Relaxed structures from a DFT study of these cases:
- cleavage on the (211) plane of MgO (Fm-3m)
- the (211) surface of MgO (Fm-3m)

They can include metastable forms, forms that only their symmetry keeps from distorting, and reference structures, such as a clean host or a free molecule. Many lattices were held, and may come from another functional. Learned potentials proposed many of the starting structures, and made any amorphous part.

A slab (18 Mg and 18 O atoms), relaxed in r2SCAN with the first 8 atoms held:
36
Lattice="2.9665 0 0 0 7.2663 0 0 0 27.1" pbc="T T F"
Mg 1.483 0 12.244
O 1.483 3.633 12.244
O 0 1.211 13.101
Mg 0 4.844 13.101
Mg 1.483 2.422 13.957
O 1.483 6.055 13.957
Mg 0 0 14.813
O 0 3.633 14.813
O 0 6.306 6.332
Mg 0 2.609 6.524
O 1.483 3.604 7.086
Mg 1.483 7.166 7.086
Mg 0 4.996 7.787
O 0 1.298 7.937
Mg 1.483 2.462 8.895
O 1.483 6.075 8.85
O 0 3.65 9.67
Mg 0 7.26 9.675
O 1.483 1.22 10.527
Mg 1.483 4.861 10.508
Mg 0 2.434 11.404
O 0 6.064 11.396
O 1.483 1.202 15.662
Mg 1.483 4.833 15.654
O 0 6.046 16.531
Mg 0 2.405 16.55
Mg 1.483 0.006 17.383
O 1.483 3.616 17.388
O 0 1.191 18.207
Mg 0 4.804 18.163
O 1.483 5.968 19.121
Mg 1.483 2.27 19.271
Mg 0 0.1 19.971
O 0 3.663 19.972
Mg 1.483 4.657 20.534
O 1.483 0.961 20.726

A slab (18 Mg and 18 O atoms), relaxed in r2SCAN with the first 8 atoms held:
36
Lattice="2.9665 0 0 0 7.2663 0 0 0 27.1" pbc="T T F"
Mg 1.483 0 12.244
O 1.483 3.633 12.244
O 0 1.211 13.101
Mg 0 4.844 13.101
Mg 1.483 2.422 13.957
O 1.483 6.055 13.957
Mg 0 0 14.813
O 0 3.633 14.813
Mg 0.006 4.284 5.895
O 2.964 6.111 6.315
O 1.489 3.727 6.957
Mg 1.481 7.204 7.104
O 2.965 1.129 7.945
Mg 2.961 4.969 8.159
Mg 1.482 2.382 8.611
O 1.48 6.06 8.902
O 2.965 3.624 9.621
Mg 2.965 0.052 9.703
O 1.482 1.22 10.533
Mg 1.481 4.828 10.573
Mg 2.966 2.414 11.353
O 2.965 6.046 11.399
O 1.484 1.22 15.658
Mg 1.483 4.852 15.704
Mg 0.001 2.438 16.484
O 0 6.045 16.524
O 1.484 3.642 17.436
Mg 1.485 7.213 17.354
O 0.003 1.206 18.156
Mg 0.001 4.884 18.447
Mg 1.488 2.297 18.899
O 1.484 6.137 19.112
Mg 0.002 0.061 19.953
O 2.961 3.539 20.101
O 1.485 1.155 20.743
Mg 1.476 2.982 21.162

A slab (36 Mg and 36 O atoms), relaxed in r2SCAN with the first 16 atoms held:
72
Lattice="5.9329 0 0 0 7.2663 0 0 0 27.1" pbc="T T F"
Mg 1.483 0 12.244
Mg 4.45 0 12.244
O 1.483 3.633 12.244
O 4.45 3.633 12.244
O 0 1.211 13.101
O 2.966 1.211 13.101
Mg 0 4.844 13.101
Mg 2.966 4.844 13.101
Mg 1.483 2.422 13.957
Mg 4.45 2.422 13.957
O 1.483 6.055 13.957
O 4.45 6.055 13.957
Mg 0 0 14.813
Mg 2.966 0 14.813
O 0 3.633 14.813
O 2.966 3.633 14.813
Mg 0 4.287 5.895
Mg 2.966 4.287 5.895
O 0 6.114 6.313
O 2.966 6.114 6.313
O 1.483 3.731 6.957
O 4.45 3.731 6.957
Mg 1.483 7.207 7.104
Mg 4.45 7.207 7.104
O 0 1.132 7.945
O 2.966 1.132 7.945
Mg 0 4.972 8.158
Mg 2.966 4.972 8.158
Mg 1.483 2.385 8.609
Mg 4.45 2.385 8.609
O 1.483 6.063 8.901
O 4.45 6.063 8.901
O 0 3.626 9.62
O 2.966 3.626 9.62
Mg 0 0.055 9.703
Mg 2.966 0.055 9.703
O 1.483 1.222 10.533
O 4.45 1.222 10.533
Mg 1.483 4.829 10.573
Mg 4.45 4.829 10.573
Mg 0 2.416 11.353
Mg 2.966 2.416 11.353
O 0 6.047 11.399
O 2.966 6.047 11.399
O 1.483 1.219 15.659
O 4.45 1.219 15.659
Mg 1.483 4.851 15.704
Mg 4.45 4.851 15.704
Mg 0 2.437 16.484
Mg 2.966 2.437 16.484
O 0 6.045 16.524
O 2.966 6.045 16.524
O 1.483 3.64 17.438
O 4.45 3.64 17.438
Mg 1.483 7.212 17.355
Mg 4.45 7.212 17.355
O 0 1.203 18.156
O 2.966 1.203 18.156
Mg 0 4.882 18.448
Mg 2.966 4.882 18.448
Mg 1.483 2.294 18.899
Mg 4.45 2.294 18.899
O 1.483 6.134 19.112
O 4.45 6.134 19.112
Mg 0 0.059 19.954
Mg 2.966 0.059 19.954
O 0 3.535 20.101
O 2.966 3.535 20.101
O 1.483 1.152 20.744
O 4.45 1.152 20.744
Mg 1.483 2.979 21.162
Mg 4.45 2.979 21.162

A slab (36 Mg and 36 O atoms), relaxed in r2SCAN with the first 20 atoms held:
72
Lattice="5.9329 0 0 0 7.2663 0 0 0 27.9" pbc="T T F"
Mg 1.483 0 12.244
Mg 4.45 0 12.244
O 1.483 3.633 12.244
O 4.45 3.633 12.244
O 0 1.211 13.1
O 2.967 1.211 13.1
Mg 0 4.844 13.1
Mg 2.967 4.844 13.1
Mg 1.483 2.422 13.957
Mg 4.45 2.422 13.957
O 1.483 6.055 13.957
O 4.45 6.055 13.957
Mg 0 0 14.813
Mg 2.967 0 14.813
O 0 3.633 14.813
O 2.967 3.633 14.813
O 1.483 1.211 15.669
O 4.45 1.211 15.669
Mg 1.483 4.844 15.669
Mg 4.45 4.844 15.669
O 0 6.395 6.195
Mg 2.967 2.75 6.366
Mg 1.306 0.073 7.19
Mg 4.627 0.073 7.19
O 1.583 3.712 7.157
O 4.35 3.712 7.157
O 2.967 1.071 7.3
Mg 0 4.792 7.273
O 0 1.244 8.099
Mg 2.967 4.826 8.093
Mg 1.371 2.536 8.795
Mg 4.562 2.536 8.795
O 1.548 6.12 8.79
O 4.385 6.12 8.79
O 0 3.645 9.745
O 2.967 3.599 9.686
Mg 0 7.25 9.685
Mg 2.967 7.237 9.736
O 1.511 1.213 10.506
O 4.422 1.213 10.506
Mg 1.454 4.845 10.51
Mg 4.479 4.845 10.51
Mg 0 2.425 11.392
Mg 2.967 2.427 11.378
O 2.967 6.042 11.393
O 0 6.071 11.381
Mg 0 2.419 16.522
Mg 2.967 2.417 16.535
O 0 6.04 16.532
O 2.967 6.068 16.521
O 1.511 3.631 17.408
O 4.422 3.631 17.408
Mg 1.454 7.265 17.403
Mg 4.479 7.265 17.403
O 0 1.199 18.168
O 2.967 1.245 18.228
Mg 0 4.86 18.229
Mg 2.967 4.873 18.178
Mg 1.371 2.308 19.118
Mg 4.562 2.308 19.118
O 1.548 5.99 19.123
O 4.385 5.99 19.123
Mg 2.967 0.018 19.82
O 0 3.6 19.814
Mg 0 0.052 20.64
O 2.967 3.773 20.614
Mg 1.306 4.771 20.724
Mg 4.627 4.771 20.724
O 1.583 1.132 20.757
O 4.35 1.132 20.757
Mg 2.967 2.094 21.547
O 0 5.715 21.719

A slab (36 Mg and 36 O atoms), relaxed in r2SCAN with the first 20 atoms held:
72
Lattice="5.9329 0 0 0 7.2663 0 0 0 27.9" pbc="T T F"
Mg 1.483 0 12.244
Mg 4.45 0 12.244
O 1.483 3.633 12.244
O 4.45 3.633 12.244
O 0 1.211 13.101
O 2.967 1.211 13.101
Mg 0 4.844 13.101
Mg 2.967 4.844 13.101
Mg 1.483 2.422 13.957
Mg 4.45 2.422 13.957
O 1.483 6.055 13.957
O 4.45 6.055 13.957
Mg 0 0 14.813
Mg 2.967 0 14.813
O 0 3.633 14.813
O 2.967 3.633 14.813
O 1.483 1.211 15.67
O 4.45 1.211 15.67
Mg 1.483 4.844 15.67
Mg 4.45 4.844 15.67
Mg 4.45 5.113 5.722
O 3.023 6.193 6.339
O 5.876 6.193 6.339
O 4.45 3.836 7.13
Mg 1.483 7.221 7.072
Mg 4.45 0.122 7.176
O 0.03 1.202 7.998
O 2.937 1.202 7.998
Mg 3.056 4.991 8.011
Mg 5.843 4.991 8.011
Mg 4.45 2.479 8.606
O 1.483 6.007 8.808
Mg 1.483 2.294 8.867
O 4.45 6.116 8.92
O 0.032 3.641 9.604
O 2.935 3.641 9.604
Mg 2.981 0.033 9.703
Mg 5.918 0.033 9.703
Mg 1.483 4.836 10.519
Mg 4.45 4.844 10.547
O 1.483 1.198 10.563
O 4.45 1.232 10.557
Mg 2.98 2.421 11.379
Mg 5.92 2.421 11.379
O 0.005 6.048 11.393
O 2.962 6.048 11.393
Mg 0.013 2.423 16.535
Mg 2.953 2.423 16.535
O 2.971 6.063 16.521
O 5.928 6.063 16.521
Mg 1.483 0.001 17.367
Mg 4.45 0.008 17.395
O 1.483 3.612 17.357
O 4.45 3.646 17.351
Mg 0.015 4.812 18.211
Mg 2.952 4.812 18.211
O 2.998 1.203 18.31
O 5.901 1.203 18.31
Mg 4.45 2.551 19.047
O 1.483 5.995 18.994
O 4.45 6.104 19.106
Mg 1.483 2.365 19.308
O 2.996 3.642 19.916
O 5.903 3.642 19.916
Mg 0.09 7.12 19.903
Mg 2.877 7.12 19.903
Mg 1.483 4.723 20.738
O 1.483 1.008 20.785
Mg 4.45 4.89 20.842
O 0.057 5.918 21.575
O 2.91 5.918 21.575
Mg 1.483 6.998 22.192
